Relaxed structures from a DFT study of an N vacancy near the interface of pseudomorphic Al0.5Ga0.5N on GaN(0001)

They can include metastable forms and reference structures, such as a clean host or a free molecule. Learned potentials proposed many of the starting structures, and made any amorphous part.

A periodic cell (Al40Ga120N159, charge -2, net moment 1 μB), relaxed in HSE06:
319
Lattice="12.7344 0 0 0 11.0283 0 0 0 25.6158" pbc="T T T"
N 3.164 1.846 0.68
N 6.353 1.839 0.728
N 9.533 1.832 0.672
N 12.722 1.812 0.69
N 1.565 4.59 0.653
N 4.75 4.592 0.729
N 7.935 4.591 0.678
N 11.11 4.602 0.69
N 9.54 7.348 0.724
N 12.718 7.347 0.664
N 3.178 7.352 0.713
N 6.355 7.351 0.681
N 1.582 10.104 0.721
N 4.762 10.114 0.683
N 7.95 10.108 0.727
N 11.131 10.094 0.676
Ga 11.124 0.905 1.335
Ga 9.53 3.671 1.34
Ga 12.705 3.663 1.303
Ga 1.574 6.42 1.341
Ga 7.942 6.426 1.347
Ga 6.347 9.188 1.349
Ga 1.586 0.919 1.355
Ga 4.746 0.925 1.357
Ga 7.949 0.922 1.359
Ga 3.135 3.686 1.377
Ga 6.346 3.681 1.365
Ga 4.766 6.433 1.362
Ga 11.143 6.43 1.355
Ga 3.177 9.188 1.359
Ga 9.546 9.186 1.359
Ga 12.723 9.173 1.353
N 12.64 3.617 3.193
N 1.587 0.916 3.297
N 4.747 0.937 3.309
N 7.941 0.916 3.307
N 11.11 0.883 3.281
N 3.12 3.704 3.322
N 6.339 3.681 3.309
N 9.515 3.666 3.29
N 1.59 6.432 3.265
N 4.776 6.436 3.302
N 7.951 6.429 3.301
N 11.147 6.425 3.301
N 3.183 9.197 3.3
N 6.353 9.194 3.303
N 9.541 9.176 3.307
N 12.731 9.172 3.308
Ga 6.346 1.845 3.945
Ga 9.542 1.829 3.937
Ga 12.707 1.821 3.912
Ga 7.938 4.589 3.949
Ga 11.134 4.572 3.929
Ga 3.17 7.344 3.942
Ga 9.557 7.334 3.943
Ga 6.359 7.351 3.949
Ga 1.588 10.111 3.945
Ga 7.953 10.104 3.942
Ga 11.142 10.086 3.948
Ga 3.15 1.884 3.978
Ga 4.725 4.596 3.964
Ga 0.031 7.317 3.969
Ga 4.761 10.126 3.951
Ga 1.437 4.571 4.09
N 12.696 1.748 5.855
N 6.375 1.848 5.902
N 9.549 1.819 5.893
N 3.163 1.938 5.927
N 4.804 4.606 5.904
N 7.976 4.588 5.902
N 11.155 4.566 5.881
N 0.102 7.279 5.924
N 9.587 7.329 5.899
N 3.274 7.439 5.879
N 6.403 7.366 5.904
N 1.607 10.123 5.901
N 7.974 10.104 5.9
N 11.157 10.056 5.902
N 4.794 10.168 5.905
Ga 0.189 3.667 6.323
Ga 7.956 0.918 6.527
Ga 11.14 0.882 6.52
Ga 1.593 0.957 6.518
Ga 4.748 0.989 6.53
Ga 6.365 3.687 6.53
Ga 9.583 3.665 6.522
Ga 1.818 6.245 6.523
Ga 4.794 6.439 6.523
Ga 7.986 6.426 6.525
Ga 11.21 6.395 6.516
Ga 0.046 9.138 6.524
Ga 3.205 9.227 6.53
Ga 6.368 9.206 6.525
Ga 9.564 9.164 6.527
Ga 3.023 3.921 6.621
N 1.601 0.921 8.494
N 4.787 0.926 8.497
N 7.965 0.92 8.495
N 11.147 0.915 8.486
N 0.021 3.686 8.452
N 6.387 3.682 8.501
N 9.564 3.673 8.488
N 4.796 6.442 8.502
N 7.975 6.435 8.491
N 11.157 6.433 8.49
N 1.607 6.459 8.546
N 0.01 9.193 8.491
N 3.199 9.204 8.501
N 6.379 9.196 8.491
N 9.559 9.187 8.494
N 3.226 3.669 8.608
Ga 3.193 1.84 9.128
Ga 6.372 1.846 9.119
Ga 9.565 1.84 9.108
Ga 0.01 1.865 9.083
Ga 1.604 4.601 9.102
Ga 4.797 4.604 9.14
Ga 7.98 4.595 9.111
Ga 11.178 4.584 9.086
Ga 9.571 7.345 9.111
Ga 0.02 7.353 9.11
Ga 3.195 7.36 9.123
Ga 6.383 7.357 9.112
Ga 1.598 10.116 9.112
Ga 4.788 10.121 9.113
Ga 7.969 10.11 9.115
Ga 11.158 10.11 9.107
N 0.003 1.839 11.075
N 3.193 1.829 11.104
N 6.373 1.84 11.091
N 9.559 1.841 11.078
N 1.598 4.6 11.096
N 4.796 4.605 11.114
N 7.973 4.599 11.081
N 11.147 4.596 11.078
N 0.003 7.36 11.09
N 3.199 7.36 11.101
N 6.384 7.359 11.083
N 9.557 7.352 11.084
N 1.595 10.109 11.088
N 4.79 10.115 11.084
N 7.966 10.111 11.086
N 11.151 10.113 11.077
Ga 1.594 0.922 11.7
Ga 4.781 0.919 11.719
Ga 7.969 0.923 11.7
Ga 11.151 0.922 11.703
Ga 0.009 3.679 11.692
Ga 3.189 3.678 11.699
Ga 6.383 3.681 11.709
Ga 9.562 3.678 11.706
Ga 1.597 6.436 11.702
Ga 4.79 6.443 11.712
Ga 7.967 6.434 11.711
Ga 11.153 6.432 11.697
Ga 0.004 9.19 11.711
Ga 3.193 9.198 11.703
Ga 6.374 9.192 11.713
Ga 9.562 9.192 11.697
N 1.623 0.938 13.668
N 4.753 0.902 13.696
N 7.995 0.937 13.664
N 11.115 0.903 13.684
N 0.032 3.694 13.663
N 3.16 3.66 13.688
N 6.407 3.694 13.672
N 9.525 3.659 13.686
N 1.566 6.42 13.689
N 7.934 6.417 13.689
N 4.814 6.456 13.675
N 11.176 6.451 13.665
N 3.219 9.214 13.668
N 6.343 9.175 13.69
N 9.586 9.209 13.662
N 12.707 9.176 13.69
Ga 0.004 1.842 14.27
Al 3.185 1.84 14.256
Ga 6.375 1.84 14.275
Al 9.554 1.839 14.258
Al 1.595 4.596 14.251
Ga 4.781 4.598 14.27
Al 7.965 4.596 14.261
Ga 11.15 4.597 14.269
Al 0.003 7.353 14.256
Ga 3.188 7.357 14.271
Al 6.372 7.354 14.264
Ga 9.558 7.354 14.271
Ga 1.597 10.114 14.273
Al 4.779 10.11 14.263
Ga 7.966 10.112 14.272
Al 11.145 10.111 14.258
N 3.152 1.82 16.16
N 9.519 1.82 16.16
N 0.028 1.855 16.236
N 6.398 1.855 16.239
N 1.56 4.577 16.157
N 4.806 4.613 16.236
N 7.929 4.578 16.162
N 11.171 4.612 16.235
N 6.338 7.335 16.164
N 12.702 7.335 16.159
N 3.213 7.371 16.237
N 9.58 7.371 16.236
N 1.621 10.126 16.237
N 4.745 10.091 16.164
N 7.989 10.127 16.236
N 11.11 10.092 16.159
Al 1.597 0.923 16.792
Ga 4.766 0.915 16.798
Al 7.965 0.923 16.795
Ga 11.134 0.915 16.797
Al 0.005 3.68 16.791
Ga 3.175 3.672 16.794
Al 6.373 3.68 16.794
Ga 9.543 3.671 16.798
Ga 1.583 6.428 16.794
Al 4.781 6.437 16.793
Ga 7.951 6.429 16.8
Al 11.148 6.437 16.792
Al 3.189 9.194 16.795
Ga 6.359 9.186 16.801
Al 9.556 9.194 16.794
Ga 12.725 9.186 16.796
N 1.623 0.939 18.688
N 7.989 0.938 18.691
N 0.031 3.696 18.688
N 6.398 3.695 18.69
N 4.807 6.453 18.69
N 11.173 6.453 18.688
N 3.216 9.21 18.69
N 9.581 9.21 18.689
N 4.741 0.901 18.759
N 11.107 0.9 18.759
N 3.149 3.658 18.757
N 9.515 3.657 18.759
N 1.557 6.415 18.757
N 7.924 6.415 18.76
N 6.333 9.172 18.762
N 12.699 9.172 18.757
Ga 0.005 1.842 19.326
Al 3.175 1.835 19.326
Ga 6.371 1.843 19.331
Al 9.54 1.834 19.328
Al 1.583 4.592 19.325
Ga 4.78 4.6 19.328
Al 7.948 4.592 19.328
Ga 11.147 4.6 19.326
Al 6.358 7.349 19.33
Al 12.726 7.349 19.324
Ga 3.189 7.357 19.328
Ga 9.555 7.357 19.328
Ga 1.597 10.114 19.327
Al 4.766 10.107 19.33
Ga 7.964 10.114 19.332
Al 11.133 10.105 19.326
N 3.143 1.817 21.215
N 9.506 1.815 21.217
N 1.549 4.574 21.214
N 7.914 4.574 21.218
N 6.325 7.332 21.22
N 12.693 7.331 21.213
N 4.734 10.089 21.22
N 11.099 10.085 21.216
N 0.023 1.852 21.285
N 6.39 1.855 21.29
N 4.799 4.612 21.286
N 11.164 4.612 21.284
N 3.209 7.369 21.286
N 9.572 7.37 21.286
N 1.617 10.125 21.284
N 7.982 10.126 21.29
Al 1.593 0.92 21.859
Ga 4.757 0.913 21.866
Al 7.955 0.921 21.866
Ga 11.123 0.909 21.858
Ga 3.166 3.669 21.86
Al 6.363 3.679 21.867
Ga 9.529 3.668 21.859
Al 12.731 3.677 21.857
Ga 1.575 6.427 21.858
Al 4.774 6.434 21.865
Ga 7.941 6.426 21.865
Al 11.14 6.437 21.857
Al 3.183 9.193 21.864
Ga 6.349 9.183 21.867
Al 9.548 9.192 21.865
Ga 12.718 9.183 21.86
N 1.622 0.935 23.746
N 0.02 3.692 23.743
N 11.166 6.456 23.742
N 4.729 0.9 23.819
N 7.98 0.936 23.756
N 11.092 0.892 23.808
N 3.138 3.655 23.808
N 6.387 3.695 23.757
N 9.498 3.652 23.808
N 1.548 6.413 23.806
N 4.802 6.45 23.754
N 7.914 6.411 23.817
N 3.211 9.21 23.753
N 6.322 9.169 23.82
N 9.574 9.207 23.755
N 12.691 9.17 23.81
Al 3.167 1.839 24.406
Ga 6.359 1.841 24.401
Al 9.534 1.833 24.398
Ga 12.729 1.83 24.376
Al 1.575 4.591 24.39
Ga 4.763 4.595 24.403
Al 7.94 4.59 24.404
Ga 11.129 4.6 24.375
Al 6.352 7.348 24.406
Al 12.72 7.348 24.395
Ga 3.18 7.354 24.393
Ga 9.547 7.352 24.396
Ga 1.588 10.11 24.395
Al 4.76 10.108 24.407
Ga 7.954 10.11 24.399
Al 11.129 10.1 24.401

A periodic cell (Al80Ga240N319, charge +3), relaxed in HSE06:
639
Lattice="12.7344 11.0283 0 -12.7344 11.0283 0 0 0 25.6158" pbc="T T T"
N -0.003 1.821 0.718
N -4.784 4.596 0.677
N -1.609 4.603 0.718
N 1.589 4.595 0.74
N 4.795 4.603 0.718
N -6.371 7.35 0.676
N -3.186 7.356 0.723
N -0.017 7.365 0.673
N 3.199 7.367 0.718
N 6.368 7.354 0.678
N -11.141 10.106 0.722
N -7.961 10.102 0.677
N -4.776 10.111 0.722
N -1.599 10.113 0.678
N 1.593 10.114 0.723
N 4.777 10.113 0.678
N 7.962 10.111 0.722
N 11.139 10.102 0.677
N -9.55 12.846 0.673
N -6.365 12.867 0.723
N -3.187 12.867 0.676
N 0.001 12.869 0.721
N 3.181 12.867 0.676
N 6.369 12.869 0.721
N 9.547 12.865 0.679
N -4.773 15.624 0.677
N -1.588 15.625 0.72
N 1.589 15.622 0.676
N 4.774 15.625 0.72
N -3.181 18.38 0.721
N -0.002 18.378 0.676
N 3.184 18.38 0.721
Ga -0.05 3.648 1.268
Ga 3.231 3.643 1.252
Ga -3.209 3.669 1.319
Ga -4.787 6.432 1.321
Ga -1.601 6.444 1.329
Ga 4.792 6.444 1.329
Ga 1.586 6.492 1.252
Ga -9.546 9.185 1.335
Ga -6.371 9.182 1.321
Ga -3.183 9.197 1.335
Ga -0.012 9.209 1.319
Ga 3.194 9.214 1.332
Ga 6.365 9.192 1.321
Ga 9.553 9.188 1.335
Ga -11.139 11.935 1.329
Ga -7.951 11.929 1.319
Ga -4.766 11.949 1.336
Ga 7.958 11.949 1.336
Ga 11.124 11.929 1.319
Ga -1.598 11.952 1.321
Ga 1.596 11.959 1.336
Ga 4.77 11.953 1.321
Ga -6.343 14.703 1.332
Ga -3.181 14.703 1.321
Ga 0.006 14.709 1.337
Ga 3.176 14.704 1.323
Ga 6.363 14.708 1.335
Ga -4.775 17.46 1.321
Ga -1.585 17.463 1.337
Ga 1.586 17.456 1.323
Ga 4.777 17.463 1.337
Ga -0.006 20.208 1.322
N -3.189 3.674 3.292
N -0.019 3.666 3.294
N 3.205 3.662 3.283
N -4.777 6.433 3.289
N -1.59 6.435 3.301
N 4.776 6.435 3.3
N 1.59 6.46 3.283
N -9.551 9.191 3.297
N -6.368 9.187 3.288
N -3.183 9.191 3.298
N -0.004 9.193 3.292
N 3.186 9.196 3.3
N 6.365 9.189 3.29
N 9.55 9.19 3.296
N -11.141 11.949 3.301
N -7.959 11.944 3.292
N -4.773 11.948 3.299
N -1.595 11.95 3.288
N 1.593 11.95 3.299
N 4.773 11.95 3.288
N 7.959 11.949 3.299
N 11.138 11.944 3.292
N -6.363 14.705 3.3
N -3.183 14.704 3.287
N 0.002 14.706 3.297
N 3.18 14.704 3.288
N 6.366 14.706 3.296
N -4.779 17.461 3.289
N -1.59 17.463 3.297
N 1.589 17.46 3.289
N 4.776 17.463 3.297
N -0.001 20.217 3.289
Ga 1.594 4.597 3.402
Ga -0.005 1.813 3.901
Ga -4.789 4.599 3.917
Ga -1.616 4.604 3.901
Ga 4.798 4.604 3.901
Ga -6.372 7.351 3.924
Ga -3.197 7.359 3.921
Ga -0.019 7.37 3.905
Ga 3.201 7.369 3.901
Ga 6.379 7.36 3.924
Ga -11.144 10.094 3.921
Ga -7.957 10.096 3.917
Ga -4.78 10.109 3.92
Ga -1.601 10.121 3.917
Ga 1.59 10.12 3.917
Ga 4.785 10.121 3.917
Ga 7.96 10.109 3.92
Ga 11.141 10.096 3.917
Ga -9.547 12.842 3.905
Ga -6.361 12.861 3.917
Ga -3.182 12.87 3.923
Ga -0.002 12.871 3.921
Ga 3.184 12.872 3.925
Ga 6.364 12.869 3.92
Ga 9.544 12.863 3.921
Ga -4.762 15.628 3.917
Ga -1.589 15.624 3.921
Ga 1.592 15.624 3.925
Ga 4.769 15.624 3.921
Ga -3.181 18.378 3.92
Ga 0.002 18.375 3.925
Ga 3.18 18.374 3.921
N 0.004 1.823 5.877
N -4.792 4.604 5.88
N -1.604 4.608 5.877
N 4.784 4.608 5.876
N -6.369 7.349 5.885
N -3.183 7.351 5.886
N -0.017 7.356 5.878
N 3.199 7.355 5.876
N 6.364 7.351 5.888
N -11.144 10.113 5.887
N -7.961 10.091 5.88
N -4.782 10.109 5.884
N -1.61 10.12 5.88
N 1.59 10.106 5.887
N 4.792 10.12 5.88
N 7.963 10.109 5.884
N 11.143 10.091 5.88
N -9.558 12.852 5.878
N -6.373 12.868 5.887
N -3.189 12.871 5.885
N -0.003 12.865 5.884
N 3.184 12.865 5.886
N 6.371 12.871 5.883
N 9.554 12.868 5.889
N -4.761 15.633 5.88
N -1.589 15.624 5.883
N 1.591 15.622 5.885
N 4.769 15.624 5.883
N -3.184 18.377 5.883
N 0.001 18.378 5.885
N 3.18 18.378 5.884
Ga -3.258 3.669 6.527
Ga -4.786 6.439 6.525
Ga -1.616 6.447 6.548
Ga 4.797 6.447 6.548
Ga -9.556 9.175 6.524
Ga -6.363 9.177 6.523
Ga -3.196 9.194 6.524
Ga 6.377 9.195 6.525
Ga 9.544 9.177 6.523
Ga -0.032 9.26 6.527
Ga 3.213 9.259 6.527
Ga -11.144 11.92 6.548
Ga -7.918 11.887 6.527
Ga -4.767 11.942 6.523
Ga 7.947 11.942 6.524
Ga 11.1 11.887 6.527
Ga -1.598 11.964 6.523
Ga 1.59 11.963 6.523
Ga 4.78 11.964 6.523
Ga -6.295 14.697 6.527
Ga -3.167 14.707 6.523
Ga 0.002 14.706 6.521
Ga 3.179 14.707 6.521
Ga 6.348 14.707 6.522
Ga -4.767 17.468 6.525
Ga -1.589 17.459 6.521
Ga 1.591 17.456 6.522
Ga 4.77 17.459 6.521
Ga 0.002 20.204 6.525
Ga -0.356 3.471 6.66
Ga 3.537 3.472 6.659
Ga 1.591 6.844 6.659
N -3.181 3.678 8.476
N -0.009 3.672 8.49
N 3.189 3.673 8.487
N -4.776 6.433 8.478
N -1.595 6.434 8.49
N 1.59 6.441 8.487
N 4.775 6.434 8.49
N -9.552 9.19 8.48
N -6.368 9.191 8.477
N -3.186 9.191 8.48
N -0.001 9.187 8.475
N 3.182 9.187 8.477
N 6.366 9.191 8.478
N 9.549 9.19 8.479
N -11.144 11.946 8.491
N -7.963 11.95 8.476
N -4.779 11.948 8.479
N -1.594 11.947 8.476
N 1.59 11.945 8.479
N 4.775 11.947 8.477
N 7.959 11.948 8.479
N 11.145 11.949 8.476
N -6.373 14.706 8.478
N -3.185 14.704 8.477
N -0.002 14.703 8.479
N 3.182 14.703 8.477
N 6.366 14.704 8.479
N -4.777 17.461 8.478
N -1.594 17.461 8.479
N 1.591 17.461 8.477
N 4.774 17.461 8.479
N -0.002 20.219 8.478
Ga -4.788 4.599 9.124
Ga 1.591 4.596 9.117
Ga -6.373 7.351 9.12
Ga -3.203 7.361 9.13
Ga 6.384 7.362 9.127
Ga -11.145 10.088 9.13
Ga -7.958 10.098 9.124
Ga -4.781 10.11 9.123
Ga -1.601 10.119 9.124
Ga 1.589 10.118 9.128
Ga 4.784 10.119 9.124
Ga 7.959 10.11 9.123
Ga 11.141 10.098 9.124
Ga -6.363 12.862 9.128
Ga -3.183 12.869 9.12
Ga -0.003 12.869 9.121
Ga 3.183 12.87 9.118
Ga 6.364 12.868 9.122
Ga 9.544 12.863 9.126
Ga -4.764 15.627 9.124
Ga -1.591 15.623 9.12
Ga 1.591 15.623 9.117
Ga 4.769 15.623 9.12
Ga -3.181 18.378 9.122
Ga 0 18.375 9.118
Ga 3.18 18.373 9.121
Ga -0.002 1.797 9.162
Ga -1.629 4.616 9.161
Ga 4.807 4.615 9.161
Ga -0.036 7.373 9.158
Ga 3.216 7.371 9.161
Ga -9.552 12.827 9.158
N 1.592 4.596 11.05
N -0.003 1.837 11.09
N -4.773 4.596 11.072
N -1.595 4.595 11.09
N 4.771 4.595 11.09
N 3.18 7.349 11.09
N -6.366 7.354 11.07
N -3.187 7.351 11.08
N 0 7.352 11.084
N 6.367 7.353 11.074
N -11.147 10.109 11.079
N -7.959 10.113 11.072
N -4.78 10.108 11.076
N -1.59 10.109 11.072
N 1.588 10.105 11.077
N 4.775 10.109 11.072
N 7.955 10.108 11.076
N 11.144 10.113 11.072
N -9.551 12.868 11.085
N -6.373 12.866 11.077
N -3.184 12.867 11.07
N -0.004 12.863 11.075
N 3.184 12.866 11.069
N 6.364 12.864 11.076
N 9.554 12.869 11.072
N -4.777 15.624 11.072
N -1.597 15.622 11.075
N 1.592 15.624 11.069
N 4.772 15.622 11.075
N -3.188 18.379 11.076
N 0 18.382 11.07
N 3.18 18.38 11.076
Ga -3.196 3.671 11.733
Ga 0 3.677 11.723
Ga 3.18 3.675 11.734
Ga -4.783 6.432 11.725
Ga -1.6 6.439 11.729
Ga 1.588 6.432 11.734
Ga 4.784 6.439 11.729
Ga -9.55 9.187 11.714
Ga -6.37 9.187 11.723
Ga -3.185 9.194 11.714
Ga -0.004 9.198 11.733
Ga 3.184 9.2 11.721
Ga 6.365 9.191 11.726
Ga 9.55 9.19 11.712
Ga -11.142 11.939 11.729
Ga -7.956 11.941 11.733
Ga -4.772 11.947 11.712
Ga -1.595 11.949 11.722
Ga 4.771 11.949 11.722
Ga 7.957 11.947 11.712
Ga 11.131 11.941 11.733
Ga 1.592 11.952 11.71
Ga -6.359 14.702 11.722
Ga -3.184 14.703 11.722
Ga 0.001 14.706 11.708
Ga 3.179 14.703 11.719
Ga 6.364 14.705 11.711
Ga -4.775 17.46 11.725
Ga -1.59 17.461 11.71
Ga 1.588 17.459 11.72
Ga 4.775 17.461 11.71
Ga -0.005 20.213 11.725
N -3.214 3.659 13.688
N 0.032 3.696 13.663
N 3.149 3.661 13.686
N -4.806 6.416 13.685
N 1.56 6.413 13.686
N -1.562 6.451 13.668
N 4.804 6.451 13.668
N -9.521 9.209 13.661
N -6.399 9.174 13.684
N -3.154 9.208 13.661
N -0.031 9.172 13.688
N 3.212 9.207 13.665
N 6.336 9.173 13.685
N 9.581 9.209 13.66
N -7.991 11.931 13.688
N -1.624 11.929 13.683
N 4.745 11.929 13.683
N 11.112 11.931 13.688
N -11.113 11.966 13.668
N -4.747 11.965 13.66
N 1.621 11.964 13.659
N 7.99 11.966 13.66
N -6.339 14.722 13.665
N -3.216 14.687 13.683
N 0.029 14.722 13.658
N 3.153 14.686 13.681
N 6.398 14.722 13.659
N -4.807 17.444 13.685
N 1.561 17.444 13.682
N -1.563 17.479 13.659
N 4.805 17.479 13.659
N -0.031 20.202 13.684
Ga 0.001 1.839 14.293
Al -4.78 4.595 14.273
Ga -1.591 4.596 14.293
Al 1.589 4.595 14.283
Ga 4.778 4.596 14.293
Al -6.371 7.351 14.27
Ga -3.186 7.356 14.29
Al -0.003 7.353 14.278
Ga 3.185 7.355 14.293
Al 6.368 7.353 14.276
Ga -11.141 10.107 14.29
Al -7.962 10.107 14.273
Ga -4.775 10.111 14.285
Al -1.595 10.11 14.273
Ga 1.593 10.114 14.289
Al 4.774 10.11 14.273
Ga 7.961 10.111 14.285
Al 11.14 10.107 14.273
Al -9.553 12.865 14.278
Ga -6.364 12.867 14.29
Al -3.186 12.866 14.27
Ga 0.001 12.869 14.283
Al 3.181 12.866 14.269
Ga 6.368 12.868 14.284
Al 9.547 12.865 14.276
Al -4.776 15.623 14.273
Ga -1.59 15.625 14.282
Al 1.589 15.622 14.267
Ga 4.776 15.625 14.282
Ga -3.18 18.382 14.284
Al -0.002 18.378 14.269
Ga 3.185 18.38 14.283
N 0.028 1.856 16.243
N -4.808 4.577 16.165
N -1.563 4.612 16.243
N 1.558 4.577 16.171
N 4.802 4.612 16.243
N -6.4 7.334 16.163
N -0.032 7.333 16.168
N 6.333 7.333 16.167
N -3.155 7.369 16.242
N 3.21 7.368 16.243
N -11.115 10.127 16.241
N -7.992 10.092 16.165
N -4.748 10.126 16.238
N -1.625 10.09 16.165
N 1.619 10.125 16.241
N 4.742 10.09 16.165
N 7.987 10.126 16.238
N 11.109 10.092 16.165
N -9.584 12.85 16.168
N -3.217 12.847 16.162
N 3.15 12.847 16.161
N 9.518 12.848 16.167
N -6.34 12.883 16.241
N 0.028 12.883 16.236
N 6.395 12.883 16.237
N -4.81 15.605 16.165
N -1.564 15.64 16.236
N 1.558 15.605 16.16
N 4.803 15.64 16.236
N -3.156 18.397 16.238
N -0.033 18.362 16.162
N 3.211 18.398 16.237
Ga -3.195 3.671 16.813
Al 0.004 3.679 16.813
Ga 3.174 3.671 16.818
Ga -4.787 6.428 16.81
Al -1.588 6.437 16.81
Ga 1.581 6.428 16.818
Al 4.78 6.437 16.81
Al -9.546 9.192 16.805
Ga -6.377 9.185 16.809
Al -3.179 9.194 16.806
Ga -0.011 9.186 16.813
Al 3.188 9.195 16.808
Ga 6.357 9.186 16.811
Al 9.555 9.193 16.805
Ga -7.969 11.941 16.813
Ga -1.602 11.943 16.808
Ga 4.765 11.943 16.808
Ga 11.132 11.941 16.813
Al -11.138 11.95 16.81
Al -4.77 11.95 16.805
Al 1.596 11.952 16.804
Al 7.962 11.95 16.805
Al -6.362 14.708 16.808
Ga -3.193 14.699 16.808
Al 0.005 14.708 16.802
Ga 3.173 14.7 16.806
Al 6.371 14.708 16.804
Ga -4.784 17.456 16.81
Al -1.587 17.464 16.803
Ga 1.582 17.456 16.807
Al 4.779 17.464 16.803
Ga -0.011 20.212 16.81
N 0.034 3.697 18.706
N -1.558 6.453 18.704
N 4.808 6.453 18.703
N -9.518 9.21 18.698
N -3.151 9.21 18.699
N 3.217 9.209 18.701
N 9.584 9.21 18.698
N -11.109 11.968 18.703
N -4.742 11.967 18.698
N 1.625 11.967 18.697
N 7.992 11.967 18.698
N -6.335 14.725 18.701
N 0.033 14.724 18.695
N 6.4 14.724 18.697
N -1.559 17.481 18.696
N 4.809 17.481 18.696
N -3.215 3.659 18.77
N 3.151 3.659 18.775
N -4.808 6.415 18.767
N 1.56 6.415 18.775
N -6.4 9.173 18.766
N -0.032 9.171 18.77
N 6.335 9.172 18.767
N -7.992 11.93 18.77
N -1.624 11.929 18.766
N 4.743 11.929 18.766
N 11.111 11.93 18.77
N -3.216 14.686 18.765
N 3.151 14.686 18.764
N -4.808 17.444 18.767
N 1.559 17.443 18.764
N -0.032 20.2 18.767
Ga 0.007 1.843 19.34
Al -4.784 4.592 19.334
Ga -1.585 4.6 19.34
Al 1.585 4.592 19.343
Ga 4.784 4.6 19.339
Al -6.375 7.349 19.333
Ga -3.178 7.358 19.335
Al -0.006 7.35 19.339
Ga 3.191 7.358 19.339
Al 6.362 7.35 19.334
Ga -11.135 10.112 19.334
Al -7.966 10.105 19.334
Ga -4.769 10.114 19.334
Al -1.599 10.108 19.334
Ga 1.599 10.117 19.334
Al 4.77 10.108 19.334
Ga 7.967 10.114 19.334
Al 11.136 10.105 19.334
Al -9.557 12.863 19.339
Ga -6.359 12.871 19.335
Al -3.189 12.864 19.333
Ga 0.007 12.873 19.333
Al 3.177 12.864 19.332
Ga 6.374 12.872 19.334
Al 9.543 12.863 19.334
Al -4.78 15.621 19.334
Ga -1.584 15.628 19.332
Al 1.585 15.62 19.331
Ga 4.782 15.628 19.332
Ga -3.175 18.385 19.334
Al -0.006 18.376 19.332
Ga 3.191 18.384 19.333
N -4.812 4.576 21.227
N 1.557 4.576 21.241
N -6.403 7.332 21.226
N -0.034 7.332 21.236
N 6.332 7.333 21.228
N -7.995 10.089 21.227
N -1.628 10.09 21.227
N 4.74 10.09 21.227
N 11.107 10.088 21.227
N -9.586 12.848 21.236
N -3.219 12.847 21.226
N 3.148 12.847 21.226
N 9.514 12.846 21.228
N -4.81 15.604 21.227
N 1.556 15.604 21.224
N -0.035 18.36 21.226
N 0.029 1.857 21.306
N -1.562 4.612 21.306
N 4.804 4.612 21.305
N -3.155 7.371 21.297
N 3.212 7.37 21.305
N -11.113 10.126 21.297
N -4.746 10.127 21.297
N 1.621 10.129 21.297
N 7.989 10.127 21.297
N -6.337 12.884 21.297
N 0.03 12.885 21.295
N 6.397 12.884 21.296
N -1.562 15.641 21.294
N 4.805 15.641 21.294
N -3.153 18.398 21.296
N 3.213 18.398 21.295
Ga -3.199 3.669 21.857
Al 0.004 3.679 21.87
Ga 3.174 3.67 21.866
Ga -4.788 6.428 21.858
Al -1.591 6.438 21.86
Ga 1.581 6.429 21.866
Al 4.783 6.439 21.86
Al -9.546 9.191 21.86
Ga -6.377 9.184 21.858
Al -3.18 9.195 21.861
Ga -0.011 9.191 21.858
Al 3.189 9.199 21.86
Ga 6.357 9.187 21.858
Al 9.555 9.192 21.86
Al -11.138 11.946 21.86
Ga -7.965 11.939 21.857
Ga -1.602 11.944 21.858
Ga 4.764 11.944 21.858
Ga 11.128 11.939 21.857
Al -4.769 11.95 21.86
Al 1.596 11.954 21.86
Al 7.961 11.95 21.861
Al -6.358 14.706 21.86
Ga -3.192 14.699 21.858
Al 0.005 14.709 21.86
Ga 3.172 14.7 21.858
Al 6.369 14.708 21.86
Ga -4.784 17.456 21.858
Al -1.586 17.464 21.86
Ga 1.581 17.455 21.858
Al 4.779 17.464 21.86
Ga -0.011 20.21 21.858
N -3.222 3.655 23.822
N 0.035 3.697 23.781
N 3.149 3.658 23.844
N -4.811 6.414 23.821
N 1.558 6.414 23.844
N -1.561 6.456 23.761
N 4.814 6.457 23.76
N -9.516 9.209 23.759
N -6.401 9.17 23.821
N -3.149 9.212 23.76
N -0.035 9.176 23.822
N 3.219 9.216 23.76
N 6.333 9.173 23.822
N 9.584 9.21 23.759
N -7.99 11.925 23.822
N -1.626 11.93 23.82
N 4.741 11.93 23.821
N 11.105 11.925 23.822
N -11.108 11.963 23.76
N -4.74 11.968 23.759
N 1.626 11.97 23.759
N 7.992 11.968 23.759
N -6.328 14.723 23.759
N -3.216 14.686 23.82
N 0.035 14.725 23.757
N 3.149 14.686 23.819
N 6.4 14.725 23.758
N -4.809 17.442 23.821
N 1.558 17.442 23.819
N -1.557 17.482 23.758
N 4.809 17.482 23.758
N -0.035 20.198 23.821
Ga 0.001 1.826 24.366
Al -4.786 4.594 24.388
Ga -1.602 4.603 24.366
Al 1.588 4.594 24.398
Ga 4.795 4.603 24.366
Al -6.374 7.349 24.388
Ga -3.187 7.36 24.378
Al -0.014 7.361 24.378
Ga 3.199 7.367 24.366
Al 6.37 7.355 24.387
Ga -11.138 10.103 24.378
Al -7.962 10.102 24.388
Ga -4.772 10.113 24.379
Al -1.599 10.113 24.388
Ga 1.596 10.119 24.378
Al 4.775 10.114 24.388
Ga 7.965 10.113 24.379
Al 11.137 10.102 24.388
Al -9.552 12.851 24.378
Ga -6.359 12.867 24.378
Al -3.186 12.866 24.388
Ga 0.005 12.873 24.379
Al 3.18 12.868 24.389
Ga 6.371 12.871 24.379
Al 9.543 12.862 24.388
Al -4.773 15.623 24.387
Ga -1.585 15.627 24.379
Al 1.588 15.622 24.389
Ga 4.777 15.627 24.379
Ga -3.176 18.382 24.379
Al -0.003 18.376 24.389
Ga 3.188 18.38 24.379
